Relaxed structures: Pnma IrSi(010) on R-3m Sb2Te3(0001)

4 cells of IrSi(010) on 9 of Sb2Te3(0001), with [201] along [1-210]; the film is strained by +2.9% and +0.6% in the plane and −3.5% along its normal. The learned potential PET-MAD placed the film on the substrate, for up to three pairs of terminations. DFT then relaxed up to 6 Å on each side of the interface, with the rest of the substrate held and the rest of the film rigid, and the same atoms of each slab alone.

The interface (64 Ir, 54 Sb, 64 Si and 81 Te atoms), relaxed in r2SCAN+rVV10:
263
Lattice="12.8462 0 0 -6.4231 11.1251 0 0 0 56" pbc="T T F"
Te 0.005 0 7.354
Te 4.287 0 7.354
Te 8.569 0 7.354
Te -2.136 3.709 7.354
Te 2.146 3.709 7.354
Te 6.428 3.709 7.354
Te -4.277 7.417 7.354
Te 0.005 7.417 7.354
Te 4.287 7.417 7.354
Sb 2.145 1.239 9.045
Sb 6.427 1.239 9.045
Sb 10.709 1.239 9.045
Sb 0.004 4.948 9.045
Sb 4.286 4.948 9.045
Sb 8.568 4.948 9.045
Sb -2.137 8.656 9.045
Sb 2.145 8.656 9.045
Sb 6.427 8.656 9.045
Te 0.002 2.474 11.017
Te 4.284 2.474 11.017
Te 8.566 2.474 11.017
Te -2.139 6.183 11.017
Te 2.143 6.183 11.017
Te 6.425 6.183 11.017
Te -4.28 9.891 11.017
Te 0.002 9.891 11.017
Te 4.284 9.891 11.017
Sb 0 0 12.985
Sb 4.282 0 12.985
Sb 8.564 0 12.985
Sb -2.141 3.708 12.985
Sb 2.141 3.708 12.985
Sb 6.423 3.708 12.985
Sb -4.282 7.417 12.985
Sb 0 7.417 12.985
Sb 4.282 7.417 12.985
Te 2.141 1.236 14.686
Te 6.423 1.236 14.686
Te 10.705 1.236 14.686
Te 0 4.944 14.686
Te 4.282 4.944 14.686
Te 8.564 4.944 14.686
Te -2.141 8.653 14.686
Te 2.141 8.653 14.686
Te 6.423 8.653 14.686
Te 0 2.472 17.715
Te 4.282 2.472 17.715
Te 8.564 2.472 17.715
Te -2.141 6.181 17.715
Te 2.141 6.181 17.715
Te 6.423 6.181 17.715
Te -4.282 9.889 17.715
Te 0 9.889 17.715
Te 4.282 9.889 17.715
Sb 0 0 19.416
Sb 4.282 0 19.416
Sb 8.564 0 19.416
Sb -2.141 3.708 19.416
Sb 2.141 3.708 19.416
Sb 6.423 3.708 19.416
Sb -4.282 7.417 19.416
Sb 0 7.417 19.416
Sb 4.282 7.417 19.416
Te 2.141 1.236 21.39
Te 6.423 1.236 21.39
Te 10.705 1.236 21.39
Te 0 4.944 21.39
Te 4.282 4.944 21.39
Te 8.564 4.944 21.39
Te -2.141 8.653 21.39
Te 2.141 8.653 21.39
Te 6.423 8.653 21.39
Sb 0 2.472 23.364
Sb 4.282 2.472 23.364
Sb 8.564 2.472 23.364
Sb -2.141 6.181 23.364
Sb 2.141 6.181 23.364
Sb 6.423 6.181 23.364
Sb -4.282 9.889 23.364
Sb 0 9.889 23.364
Sb 4.282 9.889 23.364
Te 0 0 25.065
Te 4.282 0 25.065
Te 8.564 0 25.065
Te -2.141 3.708 25.065
Te 2.141 3.708 25.065
Te 6.423 3.708 25.065
Te -4.282 7.417 25.065
Te 0 7.417 25.065
Te 4.282 7.417 25.065
Te 2.141 1.236 28.094
Te 6.423 1.236 28.094
Te 10.705 1.236 28.094
Te 0 4.944 28.094
Te 4.282 4.944 28.094
Te 8.564 4.944 28.094
Te -2.141 8.653 28.094
Te 2.141 8.653 28.094
Te 6.423 8.653 28.094
Sb 0 2.472 29.795
Sb 4.282 2.472 29.795
Sb 8.564 2.472 29.795
Sb -2.141 6.181 29.795
Sb 2.141 6.181 29.795
Sb 6.423 6.181 29.795
Sb -4.282 9.889 29.795
Sb 0 9.889 29.795
Sb 4.282 9.889 29.795
Te 0.004 0.035 31.719
Te 8.524 0.02 31.746
Te 4.223 0.015 31.823
Te 6.45 3.673 31.754
Te 8.562 7.385 31.777
Te 0.032 7.488 31.759
Te 4.211 7.463 31.785
Te -2.109 3.688 31.872
Te 2.159 3.657 31.858
Sb 0.204 5.002 33.648
Sb 10.779 1.276 33.747
Sb 8.569 4.919 33.693
Sb 4.409 4.998 33.689
Sb 2.181 8.715 33.73
Sb 2.138 1.271 33.784
Sb -2.284 8.583 33.785
Sb 6.397 8.766 33.794
Sb 6.27 1.092 33.876
Te -2.167 6.157 35.405
Te 6.447 6.282 35.396
Te 2.339 6.237 35.485
Te 8.551 2.179 35.585
Te 4.289 2.49 35.608
Te -4.35 9.748 35.597
Te 4.389 9.887 35.635
Te -0.096 2.759 35.719
Te -0.259 9.806 35.739
Si 4.135 0.775 37.836
Si -2.814 7.173 37.788
Ir 9.169 1.038 37.914
Si 8.994 3.505 37.865
Si 5.15 4.292 37.875
Si 0.874 6.188 37.891
Ir 5.958 6.608 37.931
Ir -4.752 8.594 37.933
Si 5.689 9.021 37.871
Ir -2.036 9.488 37.875
Si 2.078 9.891 37.879
Ir 6.501 0.156 37.974
Si 0.406 1.524 38.017
Ir -1.555 2.938 38.014
Ir 1.102 3.837 38.034
Ir 3.237 5.715 37.984
Ir 7.254 4.27 39.239
Si 7.482 1.86 39.335
Ir -2.945 5.274 39.273
Si 7.906 6.644 39.276
Ir -0.805 7.095 39.264
Si 4.223 7.427 39.3
Ir 1.865 8.021 39.291
Si -3.764 10.21 39.34
Si 11.095 1.06 39.371
Ir 2.424 1.51 39.363
Ir 5.109 2.417 39.432
Si 3.088 3.834 39.359
Si -0.605 4.647 39.378
Si -0.147 9.42 39.352
Ir -6.156 10.767 39.374
Ir 4.005 9.866 39.456
Ir 6.426 0.132 40.937
Ir 9.106 1.042 40.93
Si 8.835 3.541 40.934
Ir 3.204 5.713 40.929
Si 0.813 6.314 40.939
Ir 5.913 6.596 40.88
Si -2.807 7.02 40.929
Ir -4.811 8.481 40.908
Ir -2.124 9.372 40.934
Si 4.06 0.711 40.965
Si 0.392 1.476 40.978
Ir -1.629 2.94 40.96
Ir 1.078 3.827 40.971
Si 5.242 4.274 40.959
Si 5.674 9.051 40.973
Si 1.996 9.803 40.955
Si 11.084 1.093 42.512
Ir 2.411 1.53 42.517
Si 7.469 1.842 42.499
Ir 5.102 2.439 42.518
Si 3.068 3.883 42.5
Ir 7.223 4.328 42.534
Si -0.575 4.629 42.512
Ir -2.933 5.219 42.524
Si 7.89 6.668 42.489
Ir -0.808 7.1 42.532
Si 4.255 7.378 42.488
Ir 1.886 7.992 42.53
Si -0.141 9.444 42.506
Ir 4.013 9.867 42.521
Si -3.777 10.167 42.502
Ir -6.14 10.775 42.532
Ir 6.387 0.105 44.084
Si 4.043 0.733 44.085
Ir 9.059 1.027 44.085
Si 0.409 1.473 44.086
Ir -1.642 2.886 44.084
Si 8.86 3.514 44.085
Ir 1.03 3.809 44.085
Si 5.226 4.255 44.086
Ir 3.175 5.667 44.084
Si 0.831 6.296 44.085
Ir 5.847 6.59 44.085
Si -2.803 7.036 44.086
Ir -4.854 8.449 44.084
Si 5.649 9.077 44.085
Ir -2.182 9.371 44.085
Si 2.015 9.817 44.086
Ir 2.378 1.534 45.585
Ir 5.083 2.408 45.582
Ir 7.195 4.316 45.585
Ir -2.946 5.189 45.582
Ir -0.834 7.097 45.585
Ir 1.871 7.971 45.582
Ir 3.983 9.878 45.585
Ir -6.157 10.752 45.582
Si 11.064 1.097 45.653
Si 7.443 1.806 45.653
Si 3.035 3.878 45.653
Si -0.586 4.587 45.653
Si 7.852 6.659 45.653
Si 4.231 7.369 45.653
Si -0.177 9.441 45.653
Si -3.798 10.15 45.653
Si 4.057 0.693 47.215
Si 0.377 1.501 47.215
Si 8.875 3.474 47.215
Si 5.194 4.283 47.215
Si 0.846 6.255 47.215
Si -2.834 7.064 47.215
Si 5.663 9.036 47.215
Si 1.983 9.845 47.215
Ir 6.407 0.082 47.312
Ir 9.054 1.06 47.31
Ir -1.622 2.863 47.312
Ir 1.025 3.841 47.31
Ir 3.195 5.644 47.312
Ir 5.842 6.623 47.31
Ir -4.834 8.425 47.312
Ir -2.187 9.404 47.31
Ir 2.339 1.496 48.514
Ir 5.032 2.394 48.515
Ir 7.156 4.277 48.514
Ir 9.849 5.175 48.515
Ir -0.872 7.058 48.514
Ir 1.82 7.956 48.515
Ir 3.945 9.84 48.514
Ir 6.637 10.738 48.515
Si 11.148 0.948 48.707
Si 7.356 1.951 48.703
Si 3.119 3.729 48.707
Si -0.673 4.733 48.703
Si 7.936 6.511 48.707
Si 4.145 7.514 48.703
Si -0.093 9.292 48.707
Si -3.884 10.295 48.703

The strained slab of Pnma IrSi(010) alone (64 Ir and 64 Si atoms), relaxed in r2SCAN+rVV10:
128
Lattice="12.8462 0 0 -6.4231 11.1251 0 0 0 24" pbc="T T F"
Si 4.125 0.621 6.585
Si 0.337 1.617 6.585
Si 8.943 3.401 6.584
Si 5.154 4.399 6.585
Si 0.914 6.182 6.583
Si -2.875 7.18 6.584
Si 5.731 8.964 6.585
Si 1.942 9.961 6.584
Ir 6.465 0.185 6.767
Ir 9.157 1.082 6.765
Ir -1.564 2.966 6.767
Ir 1.128 3.863 6.765
Ir 3.253 5.747 6.767
Ir 5.945 6.645 6.765
Ir -4.776 8.529 6.767
Ir -2.084 9.427 6.765
Ir 2.425 1.518 8
Ir 5.082 2.477 8.001
Ir 7.243 4.299 7.998
Ir -2.947 5.259 7.999
Ir -0.786 7.081 7.997
Ir 1.87 8.04 7.999
Ir 4.031 9.862 7.998
Ir -6.159 10.821 8.002
Si 11.113 1.078 8.065
Si 7.44 1.88 8.066
Si 3.085 3.86 8.065
Si -0.589 4.661 8.065
Si 7.902 6.641 8.065
Si 4.229 7.442 8.066
Si -0.127 9.422 8.065
Si -3.8 10.224 8.066
Si 4.041 0.748 9.631
Si 0.406 1.481 9.631
Si 8.858 3.53 9.631
Si 5.223 4.262 9.631
Si 0.829 6.312 9.63
Si -2.805 7.043 9.63
Si 5.646 9.092 9.631
Si 2.012 9.824 9.631
Ir 6.411 0.177 9.7
Ir 9.126 1.037 9.699
Ir -1.618 2.959 9.7
Ir 1.097 3.819 9.699
Ir 3.199 5.74 9.7
Ir 5.914 6.6 9.699
Ir -4.829 8.521 9.7
Ir -2.115 9.381 9.699
Si 11.11 1.097 11.2
Ir 2.408 1.537 11.221
Si 7.456 1.865 11.199
Ir 5.091 2.453 11.223
Si 3.081 3.878 11.2
Ir 7.225 4.318 11.221
Si -0.573 4.646 11.199
Ir -2.938 5.234 11.223
Si 7.899 6.66 11.2
Ir -0.804 7.099 11.221
Si 4.244 7.427 11.2
Ir 1.879 8.015 11.223
Si -0.13 9.441 11.2
Ir 4.013 9.881 11.221
Si -3.785 10.209 11.2
Ir -6.15 10.797 11.223
Ir 6.391 0.12 12.77
Si 4.048 0.749 12.771
Ir 9.063 1.043 12.771
Si 0.414 1.489 12.772
Ir -1.637 2.902 12.77
Si 8.865 3.53 12.771
Ir 1.035 3.824 12.771
Si 5.231 4.27 12.772
Ir 3.18 5.683 12.77
Si 0.836 6.311 12.771
Ir 5.852 6.605 12.771
Si -2.798 7.052 12.772
Ir -4.849 8.464 12.77
Si 5.653 9.092 12.771
Ir -2.177 9.387 12.771
Si 2.02 9.833 12.772
Si 11.069 1.112 14.34
Ir 2.383 1.55 14.272
Si 7.448 1.821 14.339
Ir 5.088 2.424 14.268
Si 3.04 3.894 14.34
Ir 7.2 4.331 14.272
Si -0.581 4.603 14.339
Ir -2.941 5.205 14.268
Si 7.857 6.675 14.34
Ir -0.829 7.113 14.272
Si 4.236 7.384 14.339
Ir 1.876 7.986 14.268
Si -0.172 9.456 14.34
Ir 3.988 9.894 14.272
Si -3.793 10.165 14.339
Ir -6.152 10.768 14.268
Si 4.062 0.708 15.902
Si 0.382 1.517 15.902
Si 8.88 3.489 15.902
Si 5.199 4.298 15.902
Si 0.851 6.271 15.902
Si -2.829 7.079 15.902
Si 5.668 9.052 15.902
Si 1.988 9.861 15.902
Ir 6.411 0.097 15.998
Ir 9.059 1.076 15.996
Ir -1.617 2.878 15.998
Ir 1.03 3.857 15.996
Ir 3.2 5.66 15.998
Ir 5.847 6.638 15.996
Ir -4.829 8.441 15.998
Ir -2.182 9.419 15.996
Ir 2.344 1.511 17.2
Ir 5.037 2.409 17.201
Ir 7.161 4.293 17.2
Ir -2.992 5.191 17.201
Ir -0.867 7.074 17.2
Ir 1.825 7.972 17.201
Ir 3.95 9.855 17.2
Ir -6.204 10.753 17.201
Si 11.153 0.964 17.393
Si 7.361 1.967 17.389
Si 3.124 3.745 17.393
Si -0.668 4.748 17.389
Si 7.941 6.526 17.393
Si 4.15 7.529 17.389
Si -0.088 9.307 17.393
Si -3.879 10.311 17.389
